Relaxed surfaces of RuGe7Sr32N32 (C2)

Miller indices refer to the conventional cell with roughly a = 13.4 Å, b = 23.8 Å, c = 8.5 Å, beta = 105.8°. A slab's termination, or an adsorbate's site, needn't be the most stable one. Unless it was free, the lattice is the bulk crystal's, which may come from another functional.

A (021) slab (14 Ge, 64 N, 2 Ru and 64 Sr atoms), relaxed in r2SCAN with the first 56 atoms held:
144
Lattice="13.4143 0 0 -4.3958 14.4764 0 0 0 28.803" pbc="T T F"
N 0.366 6.758 11.944
N 7.052 6.764 11.934
Sr 0.482 12.154 12.156
Sr 7.164 12.166 12.156
N 1.532 14.381 12.208
N 8.206 14.395 12.201
N 2.966 10.917 12.309
N 9.647 10.961 12.368
Sr 2.537 8.134 12.489
Sr 9.248 8.171 12.499
Sr 1.722 4.869 12.882
Sr 8.441 4.901 12.89
N 1.337 2.08 13.019
N 8.024 2.135 13.038
Sr 3.797 0.9 13.224
Sr 10.488 0.92 13.239
N -1.632 13.142 13.17
N 5.069 13.186 13.34
N 3.924 6.287 13.447
N 10.631 6.315 13.459
N 5.826 10.069 13.547
Ru 4.396 11.301 13.481
Ge -2.311 11.378 13.534
N -0.855 10.14 13.567
Sr -0.666 7.633 14.005
Sr 6.043 7.578 14.024
Sr -3.823 14.168 14.28
Sr 4.758 3.795 14.45
Sr 2.87 14.232 14.353
Sr 11.454 3.814 14.477
Sr 1.628 10.377 14.767
Sr 8.31 10.372 14.756
Ge 3.24 6.603 15.222
Ge 9.947 6.617 15.232
N 1.799 7.859 15.192
N 8.502 7.865 15.196
N -2.991 11.675 15.311
N 3.722 11.85 15.29
Sr 1.533 2.591 15.523
Sr 8.244 2.621 15.538
N 2.557 4.834 15.568
N 9.263 4.855 15.59
N 4.006 1.399 15.725
N 10.694 1.451 15.744
Sr -0.799 13.08 15.867
Sr 5.922 13.172 15.9
Sr 5.058 9.853 16.242
Sr -1.601 9.814 16.273
N -2.021 7.034 16.409
N 4.681 7.029 16.404
N 6.114 3.602 16.55
N -0.572 3.595 16.559
Sr 0.437 5.838 16.564
Sr 7.147 5.84 16.622
N 0.586 11.224 16.829
N 7.259 11.226 16.814
Sr 6.678 8.061 7.734
Sr -0.026 8.05 7.759
Sr 1.969 0.462 7.981
Sr 8.668 0.482 7.978
N 3.944 1.523 8.719
N 10.638 1.541 8.725
Sr 3.617 6.902 8.698
Sr 10.333 6.944 8.715
N 4.917 9.522 8.748
N -1.8 9.494 8.766
N -2.559 12.557 8.773
N 4.121 12.576 8.803
Ge -1.309 11.276 8.893
Ge 5.388 11.304 8.913
Sr -0.922 3.174 9.088
Sr 5.78 3.151 9.085
N 6.06 6.122 9.142
N -0.64 6.11 9.154
Sr 2.522 10.472 9.358
Sr 9.249 10.48 9.491
Sr 0.895 14.201 9.469
Sr 7.61 14.224 9.453
N 1.597 8.168 9.59
N 8.285 8.176 9.577
N 0.239 11.553 9.787
N 6.935 11.586 9.798
N 0.592 1.36 9.976
N 7.318 1.355 9.991
Ge 0.959 6.432 10.182
Ge 7.661 6.436 10.173
N 2.483 5.329 10.319
N 9.19 5.348 10.32
Sr 2.693 2.738 10.454
Sr 9.403 2.769 10.454
Sr -0.541 9.116 10.945
Sr 6.185 9.085 10.894
Sr -2.992 13.381 11.137
Sr 3.773 13.47 11.14
Sr 4.927 5.412 11.397
Sr 11.637 5.428 11.414
Ge -0.101 1.681 11.804
Ge 6.609 1.685 11.811
N 5.203 2.955 11.807
N 11.923 2.975 11.827
N 0.085 0.523 16.947
N 6.802 0.563 16.999
Ge 5.408 1.845 16.963
Ge 12.125 1.836 16.957
Sr 2.695 12.588 17.378
Sr 9.41 12.55 17.351
Sr 3.908 4.621 17.604
Sr 10.623 4.603 17.612
Sr 1.476 8.874 17.813
Sr 8.165 8.881 17.783
Sr 2.616 0.745 18.27
Sr 9.311 0.785 18.318
N -1.553 12.635 18.443
N 5.146 12.682 18.445
Ge -0.03 11.533 18.59
Ge 6.651 11.553 18.568
N 11.425 2.148 18.792
N 4.687 2.181 18.792
N 0.66 6.39 19.006
N 7.309 6.456 19.008
Sr 5.03 7.57 19.127
N 5.974 9.828 19.127
N -0.669 9.788 19.151
Sr -0.006 3.73 19.294
Sr 6.744 3.778 19.299
Sr -1.677 7.516 19.27
N 1.566 11.84 19.627
N 8.249 11.842 19.603
Sr 12.922 0.311 19.66
Sr 6.221 0.367 19.688
Ru 2.18 6.61 19.948
Ge 8.883 6.706 19.855
N 1.367 1.952 20.014
N 10.12 5.413 19.958
N 2.653 8.423 20.015
N 9.408 8.479 19.967
Sr -2.72 11.034 20.047
N 8.07 1.975 20.068
N 3.463 5.423 20.074
Sr 3.995 11.139 20.076
Sr 3.309 2.954 20.796
Sr 10.042 3.05 20.791
Sr 0.889 9.898 21.049
Sr 7.604 9.875 20.969

A (021) slab (14 Ge, 64 N, 2 Ru and 64 Sr atoms), relaxed in r2SCAN with the first 55 atoms held:
144
Lattice="13.4143 0 0 -4.3958 14.4764 0 0 0 28.7298" pbc="T T F"
N -2.991 11.675 11.923
Sr 1.533 2.591 12.135
Sr 8.244 2.621 12.151
N 2.557 4.834 12.18
N 9.263 4.855 12.203
N 4.006 1.399 12.337
N 10.694 1.451 12.356
Sr -0.799 13.08 12.479
Sr 5.922 13.172 12.513
Sr -1.601 9.814 12.885
Sr 5.058 9.853 12.855
N -2.021 7.034 13.021
N 4.681 7.029 13.017
N -0.572 3.595 13.172
N 6.114 3.602 13.162
Sr 0.437 5.838 13.176
Sr 7.147 5.84 13.235
N 0.586 11.224 13.442
N 7.259 11.226 13.426
N 0.163 0.568 13.55
Ge 5.438 1.833 13.528
Ge 12.145 1.835 13.525
N 6.889 0.605 13.592
Sr 9.39 12.532 13.988
Sr 2.7 12.553 14
Sr 3.943 4.607 14.249
Sr 10.647 4.63 14.28
Sr 8.081 8.742 14.45
Sr 1.422 8.728 14.497
Sr 2.636 0.81 14.734
Sr 9.339 0.835 14.757
Ge -0.105 11.53 15.213
Ge 6.586 11.533 15.209
N -1.564 12.767 15.162
N 5.164 12.805 15.206
N 4.741 2.139 15.296
N 11.469 2.133 15.307
Sr -1.829 7.529 15.518
Sr 4.853 7.541 15.519
N -0.779 9.756 15.571
N 5.895 9.77 15.564
N 0.655 6.292 15.672
N 7.336 6.337 15.73
Sr 0.226 3.509 15.851
Sr 6.936 3.546 15.861
Sr 12.825 0.244 16.244
Sr 6.13 0.276 16.252
N 8.044 11.931 16.382
N 1.317 11.987 16.401
N 9.471 8.517 16.532
Sr -2.91 10.751 16.586
Sr 3.781 10.771 16.601
N 2.758 8.561 16.702
N 1.612 1.662 16.81
N 8.32 1.691 16.822
Sr -3.355 13.023 7.73
Sr 3.368 13.14 7.73
Sr -1.401 5.37 7.979
Sr 5.307 5.39 7.953
N 5.152 3.005 8.737
N 7.266 6.449 8.736
Sr 0.251 11.971 8.673
Sr 7.033 12.05 8.69
N 11.86 2.994 8.783
N 0.564 6.414 8.758
N 1.538 14.417 8.773
N 8.212 14.402 8.781
Ge -0.305 1.713 8.892
Ge 6.41 1.735 8.87
Sr 9.112 8.081 9.05
Sr 2.387 8.03 9.082
N 2.795 10.992 9.127
N 9.405 11.078 9.137
Sr 1.936 4.618 9.45
Sr 3.569 0.937 9.495
Sr 10.265 0.969 9.532
Sr 8.637 4.659 9.462
N -1.767 13.112 9.578
N 1.25 1.984 9.764
N 7.944 2.021 9.779
N 4.912 13.149 9.763
N 3.941 6.284 9.966
N 10.64 6.298 9.962
Ru 4.302 11.316 10.12
Ge -2.388 11.374 10.161
N 5.757 10.235 10.264
N -0.83 10.303 10.3
Sr -0.698 7.689 10.431
Sr 6.047 7.621 10.473
Sr -3.891 14.044 10.949
Sr 2.757 14.153 11.024
Sr 4.784 3.823 11.112
Sr 11.483 3.85 11.141
Sr 1.554 10.357 11.396
Sr 8.32 10.359 11.394
Ge 3.253 6.602 11.792
Ge 9.955 6.614 11.795
N 1.867 7.915 11.816
N 8.559 7.908 11.795
N 3.737 11.856 11.911
N 3.431 5.505 16.876
N 10.198 5.492 16.942
Ru 2.037 6.685 16.882
Ge 8.779 6.762 16.947
Sr 3.743 2.992 17.348
Sr 10.451 3.024 17.347
Sr 7.268 9.554 17.6
Sr 0.54 9.644 17.666
Sr -1.892 13.782 17.799
Sr 4.808 13.808 17.81
Sr -0.744 5.685 18.324
Sr 6.021 5.684 18.322
N -0.509 3.125 18.425
N 6.168 3.11 18.417
Ge 1.007 2.013 18.565
Ge 7.712 2.023 18.576
N 1.374 7.18 18.714
N 8.087 7.074 18.785
N -2.656 11.358 18.958
N 4.026 11.382 18.972
N 0.38 0.283 19.164
N 7.082 0.297 19.18
Sr 10.111 8.705 19.278
Sr 3.419 8.753 19.325
Sr 1.733 12.486 19.322
Sr 8.445 12.453 19.283
N 2.601 2.387 19.595
N 9.305 2.372 19.61
Sr 2.849 5.259 19.749
Sr 9.613 5.274 19.699
Ge -1.138 11.669 19.893
Ge 5.577 11.653 19.858
Sr 11.758 1.518 20.042
N -1.935 6.919 20.041
N 4.712 6.86 20.025
N 6.803 10.344 19.974
N 0.116 10.393 20.045
N 6.08 13.43 19.986
N -0.649 13.451 19.998
Sr 5.051 1.529 20.065
Sr 0.017 8.023 20.791
Sr 6.697 7.971 20.766
Sr 1.984 0.423 21.002
Sr 8.705 0.41 21.004

A (010) slab (7 Ge, 32 N, 1 Ru and 32 Sr atoms), relaxed in r2SCAN with the first 28 atoms held:
72
Lattice="8.5026 0 0 -3.6465 12.9092 0 0 0 26.4563" pbc="T T F"
Sr 6.164 4.738 11.496
Sr -1.308 8.171 11.496
Sr 0.488 1.723 11.59
Sr 4.368 11.186 11.59
Ge 3.339 3.219 11.762
Ge 1.517 9.691 11.762
Sr 5.621 0.949 11.92
Sr 1.064 5.49 11.896
Sr 3.792 7.419 11.896
Sr -0.765 11.961 11.92
N 3.032 1.654 12.81
N 3.657 4.824 12.754
N 1.199 8.085 12.754
N 1.824 11.255 12.81
N -0.594 4.805 13.721
N 5.45 8.104 13.721
N 7.265 1.627 13.775
N -2.409 11.282 13.775
Sr 1.371 0.956 14.624
Sr 5.313 5.496 14.59
Sr -0.457 7.413 14.59
Sr 3.485 11.953 14.624
Ge 7.589 3.226 14.752
Ge -2.733 9.683 14.752
Sr 4.767 1.711 15.008
Sr 1.926 4.736 14.977
Sr 2.93 8.173 14.977
Sr 0.089 11.198 15.008
N 0.27 1.588 8.064
N 4.586 11.321 8.064
N 6.443 4.691 8.299
N -1.587 8.218 8.299
Sr 6.268 2.271 8.535
Sr 0.393 4.329 8.525
Sr 4.463 8.58 8.525
Sr -1.412 10.638 8.535
Ru 0 0 8.805
Sr 4.044 4.857 9.016
Ge -1.823 6.455 8.952
Sr 0.812 8.052 9.016
Sr 2.712 1.604 9.092
Sr 2.144 11.305 9.092
N -0.334 6.19 10.1
N 5.19 6.72 10.1
N 7.139 0.26 10.154
N -2.283 12.65 10.154
N 4.745 2.837 10.463
N 1.894 3.519 10.459
N 2.962 9.39 10.459
N 0.111 10.072 10.463
N 0.514 2.893 16.011
N 6.169 3.575 16.014
N -1.313 9.334 16.014
N 4.342 10.016 16.011
N 2.771 0.273 16.404
N 3.906 6.184 16.369
N 0.95 6.725 16.369
N 2.085 12.636 16.404
Sr -0.19 4.845 17.444
Sr 5.046 8.064 17.444
Sr 6.872 1.617 17.462
Ge 2.428 6.455 17.544
Sr -2.016 11.293 17.462
Ge 4.251 0 17.574
Sr 2.068 2.228 18.001
Sr 4.615 4.241 17.987
Sr 0.241 8.669 17.987
Sr 2.788 10.681 18.001
N 4.515 1.748 18.24
N 2.17 4.715 18.226
N 2.686 8.195 18.226
N 0.341 11.161 18.24

A (13-1) slab (14 Ge, 64 N, 2 Ru and 64 Sr atoms), relaxed in r2SCAN with the first 60 atoms held:
144
Lattice="13.7923 0 0 2.4058 16.8853 0 0 0 26.0607" pbc="T T F"
N 11.485 6.89 11.1
N 5.777 15.356 11.121
Sr 6.274 1.329 11.371
Sr 5.804 5.361 11.416
Sr 14.35 9.767 11.367
Sr 13.906 13.778 11.407
Sr 2.707 1.16 11.54
N 4.275 3.319 11.485
N 8.294 6.517 11.473
Sr 10.763 9.616 11.539
N 12.354 11.741 11.471
N 2.59 14.941 11.456
Sr 2.069 4.485 11.716
Sr 10.178 13.006 11.747
Sr 12.765 0.284 11.826
N 0.497 2.33 11.778
Sr 12.306 4.302 11.848
N 4.597 7.581 11.77
Sr 7.103 8.754 11.833
N 8.552 10.929 11.794
N 12.681 15.995 11.77
Sr 6.608 12.793 11.96
N 1.39 7.187 12.164
N 9.48 15.669 12.174
N 8.484 1.568 12.541
N 2.771 10.001 12.535
Sr 8.546 4.021 12.708
Ge 2.994 8.093 12.676
Sr 2.88 12.453 12.732
Ge 11.091 16.543 12.681
Sr 12.676 7.251 13.337
Sr 7.015 15.714 13.328
Ge 4.49 3.182 13.392
Ge 12.581 11.612 13.384
N 4.706 1.275 13.53
N 12.79 9.702 13.521
N 6.09 4.083 13.918
N 14.196 12.503 13.896
Sr 0.434 2.498 14.232
Sr 9.017 6.958 14.199
Sr 8.52 10.99 14.231
Sr 3.282 15.39 14.152
N 12.671 0.481 14.282
N 2.89 3.708 14.293
Sr 5.43 6.786 14.35
N 6.99 8.94 14.284
N 11.009 12.168 14.311
Sr 13.504 15.199 14.343
Sr 10.467 1.638 14.513
Sr 4.782 10.106 14.514
N 12.982 4.695 14.559
Sr 1.68 5.927 14.647
N 3.216 7.954 14.583
N 7.305 13.221 14.623
N 11.319 16.405 14.591
Sr 6.912 1.506 14.696
Sr 14.998 9.933 14.688
Sr 9.771 14.375 14.668
N 9.791 4.349 14.905
N 4.105 12.818 14.949
Sr 9.393 13.095 7.626
Sr 1.4 4.492 7.751
N 1.713 6.926 8.133
N 9.794 15.424 8.118
Ge 7.049 0.334 8.306
Ge 1.356 8.729 8.311
Sr 5.431 16.732 8.346
Sr 11.137 8.18 8.371
Sr 11.506 3.79 8.583
Sr 8.042 4.042 8.57
N 9.701 6.135 8.626
Sr 2.353 12.516 8.568
Sr 5.797 12.595 8.588
N 4.049 14.621 8.63
N 8.374 1.488 8.684
N 2.673 9.89 8.704
N 5.371 0.716 8.922
N 5.851 5.356 8.907
Sr 7.555 7.291 8.858
N 13.46 9.111 8.891
N 13.978 13.774 8.903
Sr 12.136 15.6 8.899
Sr 15.654 15.82 8.852
N 1.986 2.137 9.047
Sr 4.447 3.106 9.026
Sr 4.017 7.188 8.961
Sr 12.565 11.578 8.976
N 10.001 10.439 9.077
N 12.487 1.461 9.471
N 6.878 9.865 9.455
N 13.688 4.306 9.604
Ru 8.365 10.823 9.803
N 8.084 12.779 9.772
Ge 14.067 2.423 9.87
Sr 13.799 6.74 10.038
Sr 8.112 15.226 10.056
Sr 9.97 1.57 10.529
Ge 9.908 5.983 10.535
Sr 4.253 10.069 10.537
Ge 4.204 14.463 10.552
N 10.122 4.07 10.697
N 4.445 12.531 10.674
N 5.457 15.631 15.375
Sr 3.231 1.209 15.55
Ru 11.4 5.135 15.478
N 11.242 7.101 15.52
Ge 5.681 13.714 15.535
Sr 11.324 9.656 15.551
Sr 15.597 12.953 16.029
Sr 7.508 4.528 16.052
Ge 12.899 0.382 16.189
Ge 7.212 8.837 16.18
N 7.596 6.958 16.428
N 15.662 15.389 16.442
N 0.69 1.354 16.593
N 8.811 9.786 16.576
N 11.199 0.7 17.035
Sr 3.504 4.088 17.025
Sr 3.049 8.171 17.046
N 5.51 9.141 17.001
Sr 11.125 16.612 17.048
Sr 11.541 12.512 17.12
N 7.873 2.176 17.166
N 1.605 5.849 17.152
N 2.139 10.586 17.158
Sr 8.04 12.32 17.211
N 9.754 14.347 17.173
N 4.904 1.329 17.33
Sr 13.807 3.765 17.357
N 11.6 4.968 17.365
N 12.961 9.752 17.352
N 5.881 13.539 17.443
Sr 13.233 7.176 17.543
Sr 7.548 15.605 17.483
Sr 4.067 15.832 17.464
Sr 9.695 7.554 17.578
Ge 14.24 10.955 17.743
Sr 4.49 11.446 17.692
Ge 6.172 2.528 17.751
Sr 10.179 2.91 17.843
N 5.792 4.323 17.918
N 13.866 12.749 17.93
Sr 6.136 6.743 18.346
Sr 14.172 15.183 18.312

A (110) slab (7 Ge, 32 N, 1 Ru and 32 Sr atoms), relaxed in r2SCAN with the first 30 atoms held:
72
Lattice="8.5026 0 0 -1.8233 13.5749 0 0 0 26.7934" pbc="T T F"
Ge 3.033 2.648 11.474
Ge 2.119 9.427 11.478
N 4.466 1.405 11.803
N 3.556 8.184 11.812
N 7.599 5.127 11.943
N 6.69 11.945 11.933
Sr 4.996 6.208 12.123
Sr 4.097 13.017 12.111
N 1.599 1.692 12.333
N 3.336 4.29 12.404
N 0.692 8.479 12.356
N 2.439 11.085 12.376
Sr 5.864 3.152 12.95
Sr 4.959 9.947 12.912
Sr 0.757 3.844 13.396
Sr -0.156 10.649 13.397
Sr 0.146 0.359 13.807
Sr -0.799 7.147 13.789
Sr 3.548 1.068 14.279
Sr 2.649 7.866 14.258
N 5.145 6.691 14.822
N 4.232 13.496 14.802
N 7.804 2.525 14.882
N 6.883 9.308 14.861
Sr 3.485 4.767 15.126
Sr 2.575 11.561 15.084
N 0.876 5.909 15.253
N -0.02 12.654 15.278
N 4.945 2.809 15.423
N 4.038 9.601 15.403
Sr 2.267 0.999 7.725
Sr 0.133 4.399 7.719
Sr -0.039 10.873 8.167
Sr 3.85 11.477 8.595
Sr 4.507 4.556 8.766
N 6.821 3.584 9.232
N 6.101 10.35 9.248
N -0.61 12.974 9.177
N 0.19 6.059 9.266
Sr 5.356 1.545 9.423
Sr 4.34 8.408 9.438
N 2.769 2.63 9.539
N 1.808 9.781 9.61
N 5.709 6.422 9.777
N 4.953 13.244 9.777
Ge 7.203 5.258 10.111
Sr -0.602 8.334 10.056
Ge 6.413 12.066 10.08
Sr 0.201 1.689 10.214
Sr 1.633 6.166 11.204
Sr 0.778 12.956 11.231
Ge 5.456 8.366 15.708
Ge 6.387 1.511 15.751
Sr 5.96 11.588 15.95
Sr 6.791 4.82 15.956
Ru 1.246 5.814 17.106
Ge 0.297 12.481 17.115
Sr 0.531 2.552 17.181
N 2.627 4.567 17.408
Sr -0.592 9.203 17.55
N 1.836 11.409 17.479
N 6.678 1.242 17.629
N 5.592 8.17 17.562
N 1.907 7.394 17.705
Sr 4.162 2.584 17.794
N -0.169 5.096 17.832
Sr 3.33 9.501 17.758
N -1.181 11.638 17.935
N 2.402 0.68 17.974
Sr 4.201 6.416 18.406
Sr 2.789 13.181 18.655
Sr -1.686 13.531 19.113
